Relaxed structures: Cmcm TiSi2(010) on R-3c InF3(01-12)

7 cells of TiSi2(010) on 3 of InF3(01-12), with [20-1] along [20-2-1]; the film is strained by +4.5% and −4.5% in the plane and +0.6% along its normal. The learned potential PET-MAD placed the film on the substrate, for up to three pairs of terminations. DFT then relaxed up to 6 Å on each side of the interface, with the rest of the substrate held and the rest of the film rigid, and the same atoms of each slab alone.

The interface (90 F, 30 In, 56 Si and 28 Ti atoms), relaxed in r2SCAN+rVV10:
204
Lattice="5.0827 5.7461 0 -10.1654 5.7461 0 0 0 44.8" pbc="T T F"
F -8.516 5.462 6.768
F -3.433 5.462 6.768
F 1.65 5.462 6.768
F -1.533 3.515 7.939
F -6.616 9.261 7.939
F -1.533 9.261 7.939
F -0.817 0.676 8.028
F -5.899 6.422 8.028
F -0.817 6.422 8.028
In -7.622 5.303 8.492
In -2.54 5.303 8.492
In 2.543 5.303 8.492
In -0.031 2.406 8.739
In -5.114 8.152 8.739
In -0.031 8.152 8.739
F -8.46 7.158 9.147
F -3.377 7.158 9.147
F 1.706 7.158 9.147
F -4.16 4.131 9.218
F 0.923 4.131 9.218
F -4.16 9.877 9.218
F -6.916 5.039 10.459
F -1.833 5.039 10.459
F 3.249 5.039 10.459
F -0.889 2.148 10.583
F -5.972 7.894 10.583
F -0.889 7.894 10.583
F -3.43 2.967 11.822
F 1.653 2.967 11.822
F -9.293 5.84 11.817
F -4.21 5.84 11.817
F 0.872 5.84 11.817
F -3.43 8.713 11.822
In 0 1.875 12.422
In -7.624 4.748 12.422
In -2.541 4.748 12.422
In 2.541 4.748 12.422
In -5.083 7.622 12.422
In 0 7.622 12.422
F -5.951 3.668 13.022
F -0.868 3.668 13.022
F -6.756 6.541 13.022
F -1.673 6.541 13.022
F 3.409 6.541 13.022
F -5.951 9.414 13.022
F 0.805 1.563 14.314
F -3.347 4.436 14.314
F 1.736 4.436 14.314
F -4.277 7.309 14.314
F 0.806 7.309 14.314
F -3.347 10.182 14.314
F -1.673 2.33 15.607
F -5.951 5.204 15.607
F -0.868 5.204 15.607
F 4.215 5.204 15.607
F -6.756 8.077 15.607
F -1.673 8.077 15.607
In 0 1.25 16.207
In -2.541 4.123 16.207
In 2.541 4.123 16.207
In -5.083 6.996 16.207
In 0 6.996 16.207
In -2.541 9.87 16.207
F -4.215 3.043 16.807
F 0.868 3.043 16.807
F -8.492 5.916 16.807
F -3.409 5.916 16.807
F 1.673 5.916 16.807
F -4.215 8.789 16.807
F -0.805 0.938 18.099
F -1.736 3.811 18.099
F 3.347 3.811 18.099
F -5.888 6.684 18.099
F -0.805 6.684 18.099
F -1.736 9.557 18.099
F -4.215 4.579 19.392
F 0.868 4.579 19.392
F -8.492 7.451 19.392
F -3.409 7.452 19.392
F 1.673 7.452 19.392
F -4.215 10.325 19.392
In -2.573 3.476 19.933
In 0.009 0.624 20.044
In 2.513 3.5 19.955
In -5.035 6.353 19.99
In -2.536 9.28 19.971
In 0.004 6.365 20.053
F -1.714 5.301 20.405
F -0.838 8.212 20.398
F 3.409 5.268 20.505
F -6.777 5.364 20.474
F -0.867 2.478 20.626
F -5.994 8.098 20.738
F -9.202 6.114 21.849
F 1.13 6.549 21.797
F -3.407 8.814 21.807
F 2.02 3.005 21.912
F -3.075 3.604 21.987
F -4.539 6.319 22.052
F -5.938 3.761 22.562
F -0.013 4.35 22.558
F -1.405 6.602 22.63
F -1.308 1.119 22.786
F -5.66 9.823 22.876
In -6.534 8.031 23.004
In -1.452 3.112 23.173
F -6.888 6.078 23.332
In -2.255 8.24 23.416
In 0.582 6.097 23.83
In -4.92 5.1 23.883
In -9.931 5.803 23.928
F -5.051 7.646 24.516
F -2.834 2.52 24.636
F -3.214 9.602 24.634
F 2.837 5.304 24.695
F -7.843 8.269 24.651
F -0.321 2.479 24.854
F -1.551 4.597 24.913
F -2.729 6.846 24.944
F -0.656 8.483 24.88
Ti -1.737 2.949 26.357
Ti -1.061 6.147 26.387
Ti -4.437 7.021 26.392
Ti -8.222 7.894 26.517
Ti -3.83 10.339 26.481
Ti -5.293 3.707 26.587
Ti 2.714 5.373 26.575
Si -6.727 5.837 27.046
Si -5.992 9.074 27.134
Si -0.234 0.879 27.185
Si 0.515 4.2 27.168
Si -3.175 4.93 27.225
Si 1.202 7.378 27.172
Si -2.383 8.298 27.278
Si -1.311 4.581 28.624
Si -8.542 6.218 28.624
Si -2.042 1.311 28.684
Si 2.341 3.748 28.651
Si -4.97 5.432 28.654
Si -0.577 7.84 28.708
Si -4.231 8.7 28.669
Ti 0.148 2.536 29.296
Ti -3.493 3.344 29.312
Ti -7.119 4.194 29.299
Ti 0.872 5.8 29.318
Ti -2.771 6.63 29.324
Ti -6.393 7.456 29.299
Ti -5.672 10.742 29.301
Si -0.217 0.897 31.333
Si -1.668 2.944 31.253
Si -5.307 3.764 31.255
Si 0.509 4.17 31.332
Si -3.127 4.997 31.338
Si 2.693 5.404 31.259
Si -6.755 5.819 31.332
Si -0.948 6.22 31.259
Si -4.578 7.048 31.259
Si 1.232 7.456 31.344
Si -8.205 7.869 31.254
Si -2.4 8.276 31.336
Si -6.03 9.102 31.331
Si -3.855 10.334 31.253
Ti -2.036 1.301 33.258
Ti 2.321 3.764 33.258
Ti -1.309 4.585 33.258
Ti -4.94 5.406 33.258
Ti -8.57 6.227 33.258
Ti -0.583 7.868 33.258
Ti -4.214 8.689 33.258
Si 0.142 2.533 33.911
Si -3.489 3.354 33.911
Si -7.119 4.175 33.911
Si 0.868 5.816 33.911
Si -2.763 6.637 33.911
Si -6.393 7.458 33.911
Si -5.667 10.742 33.911
Si -1.674 2.943 35.446
Si -5.305 3.764 35.446
Si 2.682 5.406 35.446
Si -0.948 6.226 35.446
Si -4.579 7.047 35.446
Si -8.209 7.868 35.446
Si -3.853 10.331 35.446
Ti -0.222 0.89 36.024
Ti 0.504 4.174 36.024
Ti -3.127 4.995 36.024
Ti -6.757 5.815 36.024
Ti 1.23 7.457 36.024
Ti -2.4 8.278 36.024
Ti -6.031 9.099 36.024
Si -2.038 1.3 38.027
Si 2.319 3.763 38.027
Si -1.312 4.583 38.027
Si -4.942 5.404 38.027
Si -8.573 6.225 38.027
Si -0.586 7.867 38.027
Si -4.216 8.688 38.027
Si 0.144 2.533 38.072
Si -3.487 3.354 38.072
Si -7.117 4.175 38.072
Si 0.87 5.817 38.072
Si -2.761 6.637 38.072
Si -6.391 7.458 38.072
Si -5.665 10.742 38.072

The strained slab of Cmcm TiSi2(010) alone (56 Si and 28 Ti atoms), relaxed in r2SCAN+rVV10:
84
Lattice="5.0827 5.7461 0 -10.1654 5.7461 0 0 0 25.6" pbc="T T F"
Ti -1.639 3.008 7.066
Ti -5.269 3.829 7.066
Ti 2.718 5.471 7.066
Ti -0.913 6.291 7.066
Ti -4.543 7.112 7.066
Ti -8.174 7.933 7.066
Ti -3.817 10.396 7.066
Si -0.187 0.956 7.405
Si 0.54 4.239 7.398
Si -3.091 5.06 7.404
Si -6.722 5.881 7.394
Si 1.265 7.523 7.395
Si -2.365 8.344 7.403
Si -5.996 9.164 7.399
Si -2.003 1.367 9.031
Si 2.355 3.829 9.031
Si -1.275 4.649 9.031
Si -4.908 5.471 9.031
Si -8.535 6.291 9.031
Si -0.548 7.933 9.031
Si -4.181 8.754 9.031
Ti 0.177 2.597 9.727
Ti -3.454 3.419 9.727
Ti -7.084 4.238 9.727
Ti 0.903 5.881 9.727
Ti -2.728 6.702 9.727
Ti -6.358 7.523 9.727
Ti -5.632 10.806 9.727
Si -0.186 0.956 11.75
Si -1.638 3.01 11.665
Si -5.268 3.831 11.666
Si 0.54 4.24 11.75
Si -3.09 5.061 11.75
Si 2.719 5.472 11.666
Si -6.721 5.881 11.749
Si -0.912 6.293 11.666
Si -4.542 7.114 11.666
Si 1.266 7.523 11.749
Si -8.173 7.935 11.666
Si -2.364 8.344 11.75
Si -5.995 9.165 11.75
Si -3.816 10.398 11.666
Ti -2 1.368 13.684
Ti 2.356 3.831 13.684
Ti -1.274 4.652 13.684
Ti -4.905 5.473 13.684
Ti -8.535 6.294 13.684
Ti -0.548 7.936 13.684
Ti -4.179 8.756 13.684
Si 0.177 2.6 14.338
Si -3.453 3.421 14.338
Si -7.084 4.242 14.338
Si 0.903 5.883 14.338
Si -2.727 6.704 14.338
Si -6.358 7.525 14.338
Si -5.632 10.809 14.338
Si -1.639 3.01 15.873
Si -5.27 3.831 15.873
Si 2.717 5.473 15.873
Si -0.913 6.294 15.873
Si -4.543 7.114 15.873
Si -8.174 7.935 15.873
Si -3.817 10.398 15.873
Ti -0.187 0.957 16.451
Ti 0.539 4.241 16.451
Ti -3.091 5.062 16.451
Ti -6.722 5.883 16.451
Ti 1.265 7.524 16.451
Ti -2.365 8.345 16.451
Ti -5.996 9.166 16.451
Si -2.003 1.367 18.454
Si 0.179 2.6 18.499
Si -3.451 3.421 18.499
Si 2.354 3.83 18.454
Si -7.082 4.242 18.499
Si -1.277 4.651 18.454
Si -4.907 5.471 18.454
Si 0.905 5.884 18.499
Si -8.538 6.292 18.454
Si -2.725 6.704 18.499
Si -6.356 7.525 18.499
Si -0.55 7.934 18.454
Si -4.181 8.755 18.454
Si -5.63 10.809 18.499

The interface (90 F, 30 In, 56 Si and 28 Ti atoms), relaxed in r2SCAN+rVV10:
204
Lattice="5.0827 5.7461 0 -10.1654 5.7461 0 0 0 44.8" pbc="T T F"
F -8.516 5.462 6.609
F -3.433 5.462 6.609
F 1.65 5.462 6.609
F -1.533 3.515 7.78
F -6.616 9.261 7.78
F -1.533 9.261 7.78
F -0.817 0.676 7.869
F -5.899 6.422 7.869
F -0.817 6.422 7.869
In -7.622 5.303 8.333
In -2.54 5.303 8.333
In 2.543 5.303 8.333
In -0.031 2.406 8.581
In -5.114 8.152 8.581
In -0.031 8.152 8.581
F -8.46 7.158 8.988
F -3.377 7.158 8.988
F 1.706 7.158 8.988
F -4.16 4.131 9.059
F 0.923 4.131 9.059
F -4.16 9.877 9.059
F -6.916 5.039 10.3
F -1.833 5.039 10.3
F 3.249 5.039 10.3
F -0.889 2.148 10.424
F -5.972 7.894 10.424
F -0.889 7.894 10.424
F -3.43 2.967 11.663
F 1.653 2.967 11.663
F -9.293 5.84 11.659
F -4.21 5.84 11.659
F 0.872 5.84 11.659
F -3.43 8.713 11.663
In 0 1.875 12.264
In -7.624 4.748 12.264
In -2.541 4.748 12.264
In 2.541 4.748 12.264
In -5.083 7.622 12.264
In 0 7.622 12.264
F -5.951 3.668 12.863
F -0.868 3.668 12.863
F -6.756 6.541 12.863
F -1.673 6.541 12.863
F 3.409 6.541 12.863
F -5.951 9.414 12.863
F 0.805 1.563 14.156
F -3.347 4.436 14.156
F 1.736 4.436 14.156
F -4.277 7.309 14.156
F 0.806 7.309 14.156
F -3.347 10.182 14.156
F -1.673 2.33 15.448
F -5.951 5.204 15.448
F -0.868 5.204 15.448
F 4.215 5.204 15.448
F -6.756 8.077 15.448
F -1.673 8.077 15.448
In 0 1.25 16.048
In -2.541 4.123 16.048
In 2.541 4.123 16.048
In -5.083 6.996 16.048
In 0 6.996 16.048
In -2.541 9.87 16.048
F -4.215 3.043 16.648
F 0.868 3.043 16.648
F -8.492 5.916 16.648
F -3.409 5.916 16.648
F 1.673 5.916 16.648
F -4.215 8.789 16.648
F -0.805 0.938 17.94
F -1.736 3.811 17.94
F 3.347 3.811 17.94
F -5.888 6.684 17.94
F -0.805 6.684 17.94
F -1.736 9.557 17.94
F -4.215 4.579 19.233
F 0.868 4.579 19.233
F -8.492 7.451 19.233
F -3.409 7.452 19.233
F 1.673 7.452 19.233
F -4.215 10.325 19.233
In -2.534 3.5 19.812
In 2.512 3.501 19.773
In -2.55 9.242 19.783
In 0.024 0.611 19.907
In -5.074 6.359 19.852
In 0.02 6.38 19.86
F -6.796 5.323 20.285
F -1.702 5.322 20.309
F 3.393 5.28 20.32
F -0.859 2.42 20.358
F -0.88 8.181 20.366
F -6.033 8.132 20.495
F -3.546 2.848 21.542
F 1.771 3.27 21.742
F -4.043 6.303 21.665
F 0.726 5.923 21.81
F -3.178 9.16 21.786
F -9.335 6.245 21.858
F -1.341 3.862 22.501
F -5.446 4.192 22.468
F -6.472 6.554 22.629
F -1.518 6.944 22.625
F -5.571 9.766 22.552
F 3.45 6.517 22.688
In -6.983 8.434 23.086
In -2.647 2.417 23.303
In -1.866 8.853 23.308
In -0.367 5.418 23.576
In -4.682 5.826 23.641
In -5.086 11.416 23.852
F 2.489 4.295 24.403
F -8.314 7.378 24.416
F -0.105 8.486 24.528
F -2.987 3.979 24.648
F 1.615 6.757 24.638
F -0.945 2.342 24.652
F -7.028 4.707 24.668
F -2.707 7.704 24.796
F -5.752 8.193 24.768
Si 2.831 4.491 26.139
Si -0.737 5.361 26.189
Si -8.176 7.02 26.184
Si -4.508 6.033 26.254
Si -0.102 8.581 26.272
Si -1.398 2.077 26.352
Si -3.798 9.413 26.748
Ti -2.941 4.074 26.891
Ti -6.719 4.901 26.88
Ti 4.984 5.725 26.916
Ti 1.463 6.586 26.888
Ti -2.328 7.351 26.902
Ti -5.952 8.148 26.895
Ti 0.68 3.34 27.037
Si -4.811 4.497 28.839
Si -0.446 6.962 28.847
Si 0.281 1.633 28.946
Si -3.343 2.454 28.932
Si 2.457 2.858 28.892
Si -1.161 3.692 28.89
Si -8.446 5.316 28.883
Si -2.621 5.721 28.91
Si 3.19 6.147 28.873
Si -6.28 6.534 28.907
Si -4.095 7.755 28.877
Si -1.904 9.003 28.928
Si -5.548 9.821 28.93
Si 1.023 4.946 28.955
Ti -1.536 2.036 30.933
Ti 2.823 4.505 30.946
Ti -0.817 5.332 30.931
Ti -4.45 6.129 30.916
Ti -8.069 6.957 30.937
Ti -0.087 8.602 30.922
Ti -3.722 9.418 30.919
Si 0.639 3.267 31.546
Si -2.992 4.088 31.546
Si -6.622 4.909 31.546
Si 4.995 5.73 31.546
Si 1.365 6.551 31.546
Si -2.266 7.371 31.546
Si -5.896 8.192 31.546
Si 2.454 2.855 33.065
Si -1.177 3.676 33.065
Si -4.807 4.497 33.065
Si -8.438 5.318 33.065
Si 3.18 6.138 33.065
Si -0.45 6.959 33.065
Si -4.081 7.78 33.065
Ti 0.276 1.623 33.688
Ti -3.354 2.444 33.688
Ti 1.002 4.907 33.688
Ti -2.628 5.728 33.688
Ti -6.259 6.549 33.688
Ti -1.902 9.011 33.688
Ti -5.533 9.832 33.688
Si -1.537 2.035 35.652
Si 0.639 3.267 35.735
Si -2.991 4.088 35.735
Si 2.82 4.498 35.652
Si -6.622 4.908 35.735
Si -0.811 5.319 35.652
Si 4.996 5.729 35.735
Si -4.441 6.14 35.652
Si 1.365 6.55 35.735
Si -8.072 6.96 35.652
Si -2.265 7.371 35.735
Si -5.896 8.192 35.735
Si -0.085 8.602 35.652
Si -3.715 9.423 35.652
Ti 2.451 2.854 37.658
Ti -1.18 3.675 37.658
Ti -4.81 4.496 37.658
Ti -8.441 5.317 37.658
Ti 3.177 6.138 37.658
Ti -0.453 6.959 37.658
Ti -4.084 7.779 37.658
Si 0.273 1.623 38.259
Si -3.358 2.444 38.259
Si 0.999 4.906 38.259
Si -2.632 5.727 38.259
Si -6.262 6.548 38.259
Si -1.906 9.011 38.259
Si -5.536 9.832 38.259

The strained slab of Cmcm TiSi2(010) alone (56 Si and 28 Ti atoms), relaxed in r2SCAN+rVV10:
84
Lattice="5.0827 5.7461 0 -10.1654 5.7461 0 0 0 25.6" pbc="T T F"
Si -1.555 2.024 6.968
Si 2.802 4.487 6.969
Si -0.829 5.308 6.968
Si -4.459 6.129 6.968
Si -8.09 6.95 6.968
Si -0.102 8.591 6.968
Si -3.733 9.412 6.968
Ti 0.624 3.256 7.465
Ti -3.007 4.077 7.465
Ti -6.637 4.898 7.465
Ti 4.98 5.718 7.465
Ti 1.35 6.539 7.465
Ti -2.281 7.36 7.465
Ti -5.911 8.181 7.465
Si 2.439 2.846 9.378
Si -1.192 3.666 9.378
Si -4.822 4.487 9.378
Si -8.453 5.308 9.378
Si 3.165 6.129 9.378
Si -0.465 6.95 9.378
Si -4.096 7.771 9.378
Si 0.261 1.614 9.462
Si -3.37 2.435 9.462
Si 0.987 4.898 9.462
Si -2.644 5.718 9.462
Si -6.274 6.54 9.462
Si -1.918 9.002 9.462
Si -5.548 9.823 9.462
Ti -1.555 2.025 11.418
Ti 2.802 4.487 11.418
Ti -0.829 5.308 11.418
Ti -4.459 6.129 11.418
Ti -8.09 6.95 11.418
Ti -0.102 8.592 11.418
Ti -3.733 9.413 11.418
Si 0.624 3.256 12.044
Si -3.007 4.077 12.044
Si -6.637 4.898 12.044
Si 4.98 5.719 12.044
Si 1.35 6.54 12.044
Si -2.281 7.361 12.044
Si -5.911 8.182 12.044
Si 2.439 2.844 13.563
Si -1.192 3.665 13.563
Si -4.822 4.486 13.563
Si -8.453 5.307 13.563
Si 3.165 6.128 13.563
Si -0.465 6.949 13.563
Si -4.096 7.77 13.563
Ti 0.261 1.613 14.185
Ti -3.369 2.434 14.185
Ti 0.987 4.896 14.185
Ti -2.643 5.717 14.185
Ti -6.274 6.538 14.185
Ti -1.917 9.001 14.185
Ti -5.548 9.822 14.185
Si -1.552 2.025 16.149
Si 2.805 4.487 16.149
Si -0.826 5.308 16.149
Si -4.456 6.129 16.149
Si -8.087 6.95 16.149
Si -0.1 8.592 16.149
Si -3.73 9.412 16.149
Si 0.624 3.256 16.233
Si -3.006 4.077 16.233
Si -6.637 4.898 16.233
Si 4.981 5.719 16.233
Si 1.351 6.54 16.233
Si -2.28 7.36 16.233
Si -5.91 8.181 16.233
Ti 2.436 2.844 18.156
Ti -1.195 3.664 18.156
Ti -4.825 4.485 18.156
Ti -8.456 5.306 18.156
Ti 3.162 6.127 18.156
Ti -0.469 6.948 18.156
Ti -4.099 7.769 18.156
Si 0.258 1.612 18.756
Si -3.373 2.433 18.756
Si 0.984 4.896 18.756
Si -2.647 5.717 18.756
Si -6.277 6.538 18.756
Si -1.921 9 18.756
Si -5.551 9.821 18.756

The interface (90 F, 30 In, 56 Si and 28 Ti atoms), relaxed in r2SCAN+rVV10:
204
Lattice="5.0827 5.7461 0 -10.1654 5.7461 0 0 0 44.8" pbc="T T F"
F -8.516 5.462 6.541
F -3.433 5.462 6.541
F 1.65 5.462 6.541
F -1.533 3.515 7.713
F -6.616 9.261 7.713
F -1.533 9.261 7.713
F -0.817 0.676 7.802
F -5.899 6.422 7.802
F -0.817 6.422 7.802
In -7.622 5.303 8.265
In -2.54 5.303 8.265
In 2.543 5.303 8.265
In -0.031 2.406 8.513
In -5.114 8.152 8.513
In -0.031 8.152 8.513
F -8.46 7.158 8.92
F -3.377 7.158 8.92
F 1.706 7.158 8.92
F -4.16 4.131 8.992
F 0.923 4.131 8.992
F -4.16 9.877 8.992
F -6.916 5.039 10.232
F -1.833 5.039 10.232
F 3.249 5.039 10.232
F -0.889 2.148 10.357
F -5.972 7.894 10.357
F -0.889 7.894 10.357
F -3.43 2.967 11.595
F 1.653 2.967 11.595
F -9.293 5.84 11.591
F -4.21 5.84 11.591
F 0.872 5.84 11.591
F -3.43 8.713 11.595
In 0 1.875 12.196
In -7.624 4.748 12.196
In -2.541 4.748 12.196
In 2.541 4.748 12.196
In -5.083 7.622 12.196
In 0 7.622 12.196
F -5.951 3.668 12.796
F -0.868 3.668 12.796
F -6.756 6.541 12.796
F -1.673 6.541 12.796
F 3.409 6.541 12.796
F -5.951 9.414 12.796
F 0.805 1.563 14.088
F -3.347 4.436 14.088
F 1.736 4.436 14.088
F -4.277 7.309 14.088
F 0.806 7.309 14.088
F -3.347 10.182 14.088
F -1.673 2.33 15.381
F -5.951 5.204 15.381
F -0.868 5.204 15.381
F 4.215 5.204 15.381
F -6.756 8.077 15.381
F -1.673 8.077 15.381
In 0 1.25 15.98
In -2.541 4.123 15.98
In 2.541 4.123 15.98
In -5.083 6.996 15.98
In 0 6.996 15.98
In -2.541 9.87 15.98
F -4.215 3.043 16.58
F 0.868 3.043 16.58
F -8.492 5.916 16.58
F -3.409 5.916 16.58
F 1.673 5.916 16.58
F -4.215 8.789 16.58
F -0.805 0.938 17.873
F -1.736 3.811 17.873
F 3.347 3.811 17.873
F -5.888 6.684 17.873
F -0.805 6.684 17.873
F -1.736 9.557 17.873
F -4.215 4.579 19.165
F 0.868 4.579 19.165
F -8.492 7.451 19.165
F -3.409 7.452 19.165
F 1.673 7.452 19.165
F -4.215 10.325 19.165
In -2.539 3.499 19.704
In 2.55 3.498 19.709
In -2.533 9.247 19.718
In 0.012 0.621 19.807
In -5.058 6.367 19.82
In 0.01 6.357 19.817
F -6.737 5.28 20.345
F -1.694 5.276 20.344
F 3.395 5.289 20.322
F -0.914 2.397 20.384
F -5.981 8.146 20.384
F -0.904 8.133 20.392
F -3.476 3.144 21.507
F 1.662 3.177 21.535
F -3.267 9.019 21.619
F -9.404 6.062 21.733
F 0.571 5.993 21.801
F -4.26 6.151 21.753
F -1.586 1.022 22.84
F -5.866 9.742 22.861
F -0.797 3.826 22.991
F -5.682 4.162 22.972
F -6.551 6.87 22.989
F -1.617 6.931 23.162
In -2.541 2.763 23.262
In -7.53 8.638 23.3
In -2.274 8.843 23.405
In -10.113 5.748 23.724
In -0.098 5.619 23.836
In -4.828 5.951 23.804
F 1.032 1.875 24.05
F -3.17 4.591 23.99
F 1.775 4.636 24.034
F -8.159 4.869 24.038
F -3.998 7.918 24.025
F 1.012 7.418 24.063
F -6.488 8.326 25.234
F -1.73 2.243 25.285
F -0.672 8.842 25.314
Si 4.66 5.385 26.321
Si -1.13 5.439 26.43
Si -4.792 6.181 26.551
Si -2.177 2.227 26.907
Si -2.719 7.393 26.907
Si -6.384 8.173 26.943
Si -0.266 8.699 26.915
Si -3.923 9.483 26.915
Si 0.411 3.398 26.965
Si 2.467 4.633 26.989
Si 1.017 6.559 27.035
Si -8.652 7.036 27.044
Si -3.325 4.308 27.08
Si -7.119 5.175 27.093
Ti -1.441 3.769 28.795
Ti -5.248 4.619 28.831
Ti -0.848 7.048 28.772
Ti -4.5 7.837 28.831
Ti 2.836 6.281 28.929
Ti 2.122 2.958 28.958
Ti -8.838 5.39 28.994
Si -0.063 1.726 29.519
Si -3.715 2.581 29.512
Si 0.676 5.037 29.514
Si -3.012 5.785 29.454
Si -6.665 6.629 29.539
Si -2.307 9.079 29.508
Si -5.906 9.931 29.505
Si -1.18 5.423 31.013
Si -4.807 6.237 31.033
Si -0.465 8.705 31.038
Si -1.897 2.134 31.062
Si 2.459 4.601 31.075
Si -8.441 7.053 31.093
Si -4.096 9.514 31.072
Ti 0.273 3.367 31.663
Ti -3.358 4.188 31.663
Ti -6.988 5.009 31.663
Ti 4.629 5.83 31.663
Ti 0.999 6.651 31.663
Ti -2.632 7.472 31.663
Ti -6.262 8.293 31.663
Si 2.089 2.956 33.632
Si -1.541 3.777 33.632
Si -5.172 4.598 33.632
Si -8.802 5.419 33.632
Si 2.816 6.24 33.632
Si -0.815 7.061 33.632
Si -4.446 7.881 33.632
Si -0.091 1.726 33.671
Si -3.721 2.547 33.671
Si 0.635 5.01 33.671
Si -2.995 5.83 33.671
Si -6.626 6.651 33.671
Si -2.269 9.114 33.671
Si -5.9 9.935 33.671
Ti -1.907 2.134 35.614
Ti 2.45 4.596 35.614
Ti -1.181 5.417 35.614
Ti -4.812 6.238 35.614
Ti -8.442 7.059 35.614
Ti -0.455 8.7 35.614
Ti -4.085 9.521 35.614
Si 0.27 3.365 36.304
Si -3.36 4.186 36.304
Si -6.991 5.007 36.304
Si 4.627 5.828 36.304
Si 0.996 6.648 36.304
Si -2.634 7.469 36.304
Si -6.265 8.29 36.304
Si 2.081 2.955 38.011
Si -1.549 3.775 38.011
Si -5.18 4.596 38.011
Si -8.81 5.417 38.011
Si 2.807 6.238 38.011
Si -0.823 7.059 38.011
Si -4.454 7.88 38.011
Ti -0.097 1.723 38.255
Ti -3.727 2.544 38.255
Ti 0.629 5.007 38.255
Ti -3.001 5.828 38.255
Ti -6.632 6.649 38.255
Ti -2.275 9.111 38.255
Ti -5.906 9.932 38.255

The strained slab of Cmcm TiSi2(010) alone (56 Si and 28 Ti atoms), relaxed in r2SCAN+rVV10:
84
Lattice="5.0827 5.7461 0 -10.1654 5.7461 0 0 0 25.6" pbc="T T F"
Si -1.931 2.154 6.951
Si 2.426 4.617 6.951
Si -1.205 5.438 6.951
Si -4.835 6.258 6.951
Si -8.466 7.079 6.951
Si -0.478 8.721 6.951
Si -4.109 9.542 6.951
Si 0.247 3.385 7.123
Si -3.383 4.206 7.123
Si -7.014 5.027 7.123
Si 4.604 5.848 7.123
Si 0.973 6.669 7.123
Si -2.657 7.489 7.123
Si -6.288 8.31 7.123
Ti 2.062 2.975 9.121
Ti -1.568 3.796 9.121
Ti -5.199 4.617 9.121
Ti -8.829 5.438 9.121
Ti 2.788 6.258 9.121
Ti -0.842 7.079 9.121
Ti -4.473 7.9 9.121
Si -0.116 1.744 9.672
Si -3.747 2.564 9.672
Si 0.61 5.027 9.672
Si -3.021 5.848 9.672
Si -6.651 6.669 9.672
Si -2.294 9.131 9.672
Si -5.925 9.952 9.672
Si -1.932 2.154 11.232
Si 2.425 4.617 11.232
Si -1.205 5.438 11.232
Si -4.836 6.258 11.232
Si -8.466 7.079 11.232
Si -0.479 8.721 11.232
Si -4.11 9.542 11.232
Ti 0.247 3.385 11.91
Ti -3.384 4.206 11.91
Ti -7.014 5.027 11.91
Ti 4.603 5.848 11.91
Ti 0.973 6.669 11.91
Ti -2.658 7.49 11.91
Ti -6.288 8.311 11.91
Si -0.117 1.744 13.918
Si -3.748 2.565 13.918
Si 2.063 2.974 13.879
Si -1.567 3.795 13.879
Si -5.198 4.616 13.879
Si 0.609 5.028 13.918
Si -8.828 5.437 13.879
Si -3.021 5.848 13.918
Si 2.79 6.258 13.879
Si -6.652 6.669 13.918
Si -0.841 7.079 13.879
Si -4.471 7.9 13.879
Si -2.295 9.132 13.918
Si -5.926 9.953 13.918
Ti -1.933 2.152 15.861
Ti 2.424 4.614 15.861
Ti -1.207 5.435 15.861
Ti -4.838 6.256 15.861
Ti -8.468 7.077 15.861
Ti -0.481 8.719 15.861
Ti -4.111 9.54 15.861
Si 0.244 3.383 16.551
Si -3.386 4.204 16.551
Si -7.017 5.025 16.551
Si 4.601 5.846 16.551
Si 0.97 6.667 16.551
Si -2.66 7.487 16.551
Si -6.291 8.308 16.551
Si 2.055 2.973 18.258
Si -1.575 3.793 18.258
Si -5.206 4.614 18.258
Si -8.836 5.435 18.258
Si 2.781 6.256 18.258
Si -0.849 7.077 18.258
Si -4.48 7.898 18.258
Ti -0.123 1.741 18.501
Ti -3.753 2.562 18.501
Ti 0.603 5.025 18.501
Ti -3.027 5.846 18.501
Ti -6.658 6.667 18.501
Ti -2.301 9.129 18.501
Ti -5.932 9.95 18.501
